Relaxed structures: Bi(0001) on TiO2(101) (anatase structure)

The metal film is strained to fit the substrate, and the learned potential PET-MAD placed it. DFT then relaxed the substrate's upper half and the film's two nearest planes, with the rest of the film rigid.

The strained film alone (36 Bi atoms), relaxed in r2SCAN+rVV10:
36
Lattice="2.8503 -7.0857 0 12.2269 3.5429 0 0 0 33.3051" pbc="T T F"
Bi 5.262 -4.39 17.3
Bi 9.359 -3.204 17.251
Bi 13.471 -2.026 17.32
Bi 1.83 -1.419 17.334
Bi 5.884 -0.267 17.253
Bi 9.989 0.93 17.279
Bi 8.333 -0.911 18.948
Bi 3.664 -6.218 19.04
Bi 7.738 -5.045 18.953
Bi 11.786 -3.865 18.966
Bi 4.283 -2.083 19.007
Bi 12.412 0.269 18.997
Bi 2.472 -4.055 21.711
Bi 6.548 -2.874 21.711
Bi 10.624 -1.693 21.711
Bi 3.085 0.079 21.711
Bi 7.161 1.26 21.711
Bi 11.236 2.441 21.711
Bi 4.985 -4.645 23.324
Bi 9.061 -3.464 23.324
Bi 13.136 -2.283 23.324
Bi 1.522 -1.693 23.324
Bi 5.598 -0.512 23.324
Bi 9.673 0.669 23.324
Bi 3.422 -6.417 25.722
Bi 7.498 -5.236 25.722
Bi 11.574 -4.055 25.722
Bi 4.035 -2.283 25.722
Bi 8.111 -1.102 25.722
Bi 12.186 0.079 25.722
Bi 2.472 -4.055 27.335
Bi 6.548 -2.874 27.335
Bi 10.624 -1.693 27.335
Bi 3.085 0.079 27.335
Bi 7.161 1.26 27.335
Bi 11.236 2.441 27.335

The substrate's slab alone (60 O and 30 Ti atoms), relaxed in r2SCAN+rVV10:
90
Lattice="2.8503 -7.0857 0 12.2269 3.5429 0 0 0 33.3051" pbc="T T F"
O 2.854 -5.076 5.5
O 8.315 -5.076 5.5
O 4.159 -1.533 5.5
O 9.62 -1.533 5.5
O 10.925 2.01 5.5
O 5.663 -6.11 6.119
O 1.507 -2.567 6.119
O 6.968 -2.567 6.119
O 12.429 -2.567 6.119
O 8.273 0.976 6.119
Ti 6.805 -4.518 6.312
Ti 2.649 -0.976 6.312
Ti 8.11 -0.976 6.312
Ti 13.571 -0.976 6.312
Ti 9.415 2.567 6.312
O 4.965 -3.841 6.902
O 10.425 -3.841 6.902
O 0.809 -0.298 6.902
O 6.27 -0.298 6.902
O 11.731 -0.298 6.902
Ti 3.965 -5.484 6.95
Ti 5.271 -1.941 6.95
Ti 10.732 -1.941 6.95
Ti 6.576 1.602 6.95
Ti 12.037 1.602 6.95
O 2.187 -4.829 7.853
O 7.648 -4.829 7.853
O 3.493 -1.286 7.853
O 8.954 -1.286 7.853
O 10.259 2.257 7.853
O 4.295 -5.606 8.957
O 5.6 -2.063 8.957
O 11.061 -2.063 8.957
O 6.906 1.48 8.957
O 12.366 1.48 8.957
Ti 2.611 -4.986 9.723
Ti 8.071 -4.986 9.723
Ti 3.916 -1.443 9.723
Ti 9.377 -1.443 9.723
Ti 10.682 2.1 9.723
O 2.915 -3.086 9.87
O 8.376 -3.086 9.87
O 13.836 -3.086 9.87
O 4.22 0.457 9.87
O 9.681 0.457 9.87
O 6.315 -4.338 10.398
O 11.776 -4.338 10.398
O 2.16 -0.796 10.398
O 7.62 -0.796 10.398
O 13.081 -0.796 10.398
Ti 5.278 -5.968 10.512
Ti 1.123 -2.426 10.512
Ti 6.583 -2.426 10.512
Ti 12.044 -2.426 10.512
Ti 7.889 1.117 10.512
O 3.636 -5.363 11.332
O 4.941 -1.82 11.332
O 10.402 -1.82 11.332
O 6.246 1.723 11.332
O 11.707 1.723 11.332
O 5.742 -6.139 12.423
O 1.586 -2.596 12.423
O 7.047 -2.596 12.423
O 12.508 -2.596 12.423
O 8.352 0.947 12.423
Ti 4.002 -5.498 13.365
O 4.298 -3.595 13.384
O 9.759 -3.595 13.384
Ti 5.308 -1.955 13.365
Ti 10.768 -1.955 13.365
O 0.143 -0.052 13.384
O 5.604 -0.052 13.384
O 11.064 -0.052 13.384
Ti 6.613 1.588 13.365
Ti 12.074 1.588 13.365
Ti 2.457 -2.917 13.938
Ti 7.918 -2.917 13.938
Ti 13.379 -2.917 13.938
Ti 3.763 0.626 13.938
Ti 9.223 0.626 13.938
O 2.287 -4.866 14.149
O 7.748 -4.866 14.149
O 3.592 -1.323 14.149
O 9.053 -1.323 14.149
O 10.358 2.22 14.149
O 5.109 -5.906 14.79
O 0.953 -2.363 14.79
O 6.414 -2.363 14.79
O 11.875 -2.363 14.79
O 7.719 1.18 14.79

The strained film alone (36 Bi atoms), relaxed in r2SCAN+rVV10:
36
Lattice="2.8503 -7.0857 0 12.2269 3.5429 0 0 0 33.3051" pbc="T T F"
Bi 5.391 -4.328 16.497
Bi 9.467 -3.147 16.497
Bi 13.542 -1.966 16.498
Bi 1.928 -1.375 16.497
Bi 6.004 -0.194 16.497
Bi 10.079 0.987 16.497
Bi 3.758 -6.163 18.193
Bi 7.834 -4.982 18.193
Bi 11.909 -3.801 18.193
Bi 4.371 -2.03 18.193
Bi 8.446 -0.849 18.193
Bi 12.522 0.332 18.193
Bi 2.497 -4.076 20.956
Bi 6.573 -2.895 20.956
Bi 10.649 -1.714 20.956
Bi 3.11 0.057 20.956
Bi 7.186 1.238 20.956
Bi 11.261 2.419 20.956
Bi 5.01 -4.666 22.569
Bi 9.086 -3.485 22.569
Bi 13.161 -2.304 22.569
Bi 1.547 -1.714 22.569
Bi 5.623 -0.533 22.569
Bi 9.699 0.648 22.569
Bi 3.447 -6.438 24.968
Bi 7.523 -5.257 24.968
Bi 11.599 -4.076 24.968
Bi 4.06 -2.304 24.968
Bi 8.136 -1.123 24.968
Bi 12.211 0.058 24.968
Bi 2.497 -4.076 26.581
Bi 6.573 -2.895 26.581
Bi 10.649 -1.714 26.581
Bi 3.11 0.057 26.581
Bi 7.186 1.238 26.581
Bi 11.261 2.419 26.581
